Relaxed structures: Pt(001) on LaOBr(001) (matlockite structure)

The metal film is strained to fit the substrate, and the learned potential PET-MAD placed it. DFT then relaxed the substrate's upper half and the film's two nearest planes, with the rest of the film rigid.

The substrate's slab alone (16 Br, 16 La and 16 O atoms), relaxed in r2SCAN+rVV10:
48
Lattice="8.2869 0 0 0 8.2869 0 0 0 32.3339" pbc="T T F"
Br 2.07 4.141 5.5
Br 6.213 4.141 5.5
Br 2.07 8.285 5.5
Br 6.213 8.285 5.5
La 4.141 2.07 7.087
La 8.285 2.07 7.087
La 4.141 6.213 7.087
La 8.285 6.213 7.087
O 2.07 2.07 8.278
O 6.213 2.07 8.278
O 4.141 4.142 8.278
O 8.285 4.142 8.278
O 2.07 6.213 8.278
O 6.213 6.213 8.278
O 4.141 8.285 8.278
O 8.285 8.285 8.278
La 2.07 4.142 9.472
La 6.213 4.142 9.472
La 2.07 8.285 9.472
La 6.213 8.285 9.472
Br 0 2.072 10.97
Br 4.143 2.072 10.97
Br 0 6.215 10.97
Br 4.143 6.215 10.97
Br 2.072 0 13.006
Br 6.215 0 13.006
Br 2.072 4.143 13.006
Br 6.215 4.143 13.006
La 4.141 2.07 14.503
La 8.285 2.07 14.503
La 4.141 6.213 14.503
La 8.285 6.213 14.503
O 2.069 2.07 15.696
O 6.213 2.07 15.696
O 4.141 4.141 15.696
O 8.284 4.141 15.696
O 2.069 6.213 15.696
O 6.213 6.213 15.696
O 4.141 8.285 15.696
O 8.284 8.285 15.696
La 2.069 4.141 16.887
La 6.213 4.141 16.887
La 2.069 8.285 16.887
La 6.213 8.285 16.887
Br 4.141 2.07 18.474
Br 8.285 2.07 18.474
Br 4.141 6.213 18.474
Br 8.285 6.213 18.474

The strained film alone (36 Pt atoms), relaxed in r2SCAN+rVV10:
36
Lattice="8.2869 0 0 0 8.2869 0 0 0 32.3339" pbc="T T F"
Pt 1.9 0.068 20.673
Pt 4.662 0.068 20.673
Pt 7.424 0.068 20.673
Pt 1.9 2.83 20.673
Pt 4.662 2.83 20.673
Pt 7.424 2.83 20.673
Pt 1.9 5.593 20.673
Pt 4.662 5.593 20.673
Pt 7.424 5.593 20.673
Pt 0.52 1.452 22.603
Pt 3.282 1.452 22.603
Pt 6.044 1.452 22.603
Pt 0.52 4.214 22.603
Pt 3.282 4.214 22.603
Pt 6.044 4.214 22.603
Pt 0.52 6.976 22.603
Pt 3.282 6.976 22.603
Pt 6.044 6.976 22.603
Pt 1.903 0.074 24.553
Pt 4.665 0.074 24.553
Pt 7.428 0.074 24.553
Pt 1.903 2.837 24.553
Pt 4.665 2.837 24.553
Pt 7.428 2.837 24.553
Pt 1.903 5.599 24.553
Pt 4.665 5.599 24.553
Pt 7.428 5.599 24.553
Pt 0.522 1.456 26.516
Pt 3.284 1.456 26.516
Pt 6.047 1.456 26.516
Pt 0.522 4.218 26.516
Pt 3.284 4.218 26.516
Pt 6.047 4.218 26.516
Pt 0.522 6.98 26.516
Pt 3.284 6.98 26.516
Pt 6.047 6.98 26.516
